Relaxed crystal structures

Ti24Ge8C16O (P-6m2), no spin, relaxed in r2SCAN:
{"group": "P-6m2", "cell": {"a": 6.211, "c": 17.81}, "sites": [["O", "1a", 0, 0, 0], ["Ge", "1c", "1/3", "2/3", 0], ["Ge", "3j", 0.8149, 0.1851, 0], ["Ge", "1d", "1/3", "2/3", 0.5], ["Ge", "3k", 0.8338, 0.1662, 0.5], ["Ti", "2g", 0, 0, 0.1186], ["Ti", "6n", 0.5004, 0.4996, 0.1185], ["C", "2i", "2/3", "1/3", 0.1799], ["C", "6n", 0.1658, 0.8342, 0.1789], ["Ti", "2h", "1/3", "2/3", 0.2501], ["Ti", "6n", 0.833, 0.167, 0.2508], ["C", "2g", 0, 0, 0.3228], ["C", "6n", 0.5001, 0.4999, 0.3228], ["Ti", "2i", "2/3", "1/3", 0.3831], ["Ti", "6n", 0.1669, 0.8331, 0.383]]}

Ti24Ge8C17 (P-6m2), no spin, relaxed in r2SCAN:
{"group": "P-6m2", "cell": {"a": 6.224, "c": 17.783}, "sites": [["C", "1a", 0, 0, 0], ["Ge", "1c", "1/3", "2/3", 0], ["Ge", "3j", 0.821, 0.179, 0], ["Ge", "1d", "1/3", "2/3", 0.5], ["Ge", "3k", 0.8335, 0.1665, 0.5], ["Ti", "2g", 0, 0, 0.1165], ["Ti", "6n", 0.5001, 0.4999, 0.1187], ["C", "2i", "2/3", "1/3", 0.1792], ["C", "6n", 0.1673, 0.8327, 0.1784], ["Ti", "2h", "1/3", "2/3", 0.2505], ["Ti", "6n", 0.8334, 0.1666, 0.2506], ["C", "2g", 0, 0, 0.3222], ["C", "6n", 0.5, 0.5, 0.3227], ["Ti", "2i", "2/3", "1/3", 0.383], ["Ti", "6n", 0.1667, 0.8333, 0.383]]}

Sc24Ge8N16F (P-6m2), no spin, relaxed in r2SCAN:
{"group": "P-6m2", "cell": {"a": 6.488, "c": 18.661}, "sites": [["F", "1a", 0, 0, 0], ["Ge", "1c", "1/3", "2/3", 0], ["Ge", "3j", 0.7996, 0.2004, 0], ["Ge", "1d", "1/3", "2/3", 0.5], ["Ge", "3k", 0.8332, 0.1668, 0.5], ["Sc", "2g", 0, 0, 0.1146], ["Sc", "6n", 0.5002, 0.4998, 0.1186], ["N", "2i", "2/3", "1/3", 0.1807], ["N", "6n", 0.1654, 0.8346, 0.1791], ["Sc", "2h", "1/3", "2/3", 0.2511], ["Sc", "6n", 0.8337, 0.1663, 0.2506], ["N", "2g", 0, 0, 0.3217], ["N", "6n", 0.4998, 0.5002, 0.3217], ["Sc", "2i", "2/3", "1/3", 0.3836], ["Sc", "6n", 0.1667, 0.8333, 0.3838]]}

Sc24Ge8ON16 (P-6m2), no spin, relaxed in r2SCAN:
{"group": "P-6m2", "cell": {"a": 6.468, "c": 18.664}, "sites": [["O", "1a", 0, 0, 0], ["Ge", "1c", "1/3", "2/3", 0], ["Ge", "3j", 0.8133, 0.1867, 0], ["Ge", "1d", "1/3", "2/3", 0.5], ["Ge", "3k", 0.833, 0.167, 0.5], ["Sc", "2g", 0, 0, 0.1133], ["Sc", "6n", 0.5003, 0.4997, 0.1179], ["N", "2i", "2/3", "1/3", 0.1801], ["N", "6n", 0.1661, 0.8339, 0.179], ["Sc", "2h", "1/3", "2/3", 0.2503], ["Sc", "6n", 0.8339, 0.1661, 0.2499], ["N", "2g", 0, 0, 0.3214], ["N", "6n", 0.4999, 0.5001, 0.3216], ["Sc", "2i", "2/3", "1/3", 0.3832], ["Sc", "6n", 0.1667, 0.8333, 0.3834]]}

Sc24Ge8CN16 (P-6m2), no spin, relaxed in r2SCAN:
{"group": "P-6m2", "cell": {"a": 6.471, "c": 18.719}, "sites": [["C", "1a", 0, 0, 0], ["Ge", "1c", "1/3", "2/3", 0], ["Ge", "3j", 0.8248, 0.1752, 0], ["Ge", "1d", "1/3", "2/3", 0.5], ["Ge", "3k", 0.834, 0.166, 0.5], ["Sc", "2g", 0, 0, 0.1158], ["Sc", "6n", 0.4998, 0.5002, 0.1187], ["N", "2i", "2/3", "1/3", 0.1804], ["N", "6n", 0.1678, 0.8322, 0.1798], ["Sc", "2h", "1/3", "2/3", 0.2511], ["Sc", "6n", 0.8337, 0.1663, 0.2508], ["N", "2g", 0, 0, 0.3216], ["N", "6n", 0.5, 0.5, 0.322], ["Sc", "2i", "2/3", "1/3", 0.3838], ["Sc", "6n", 0.1666, 0.8334, 0.3836]]}
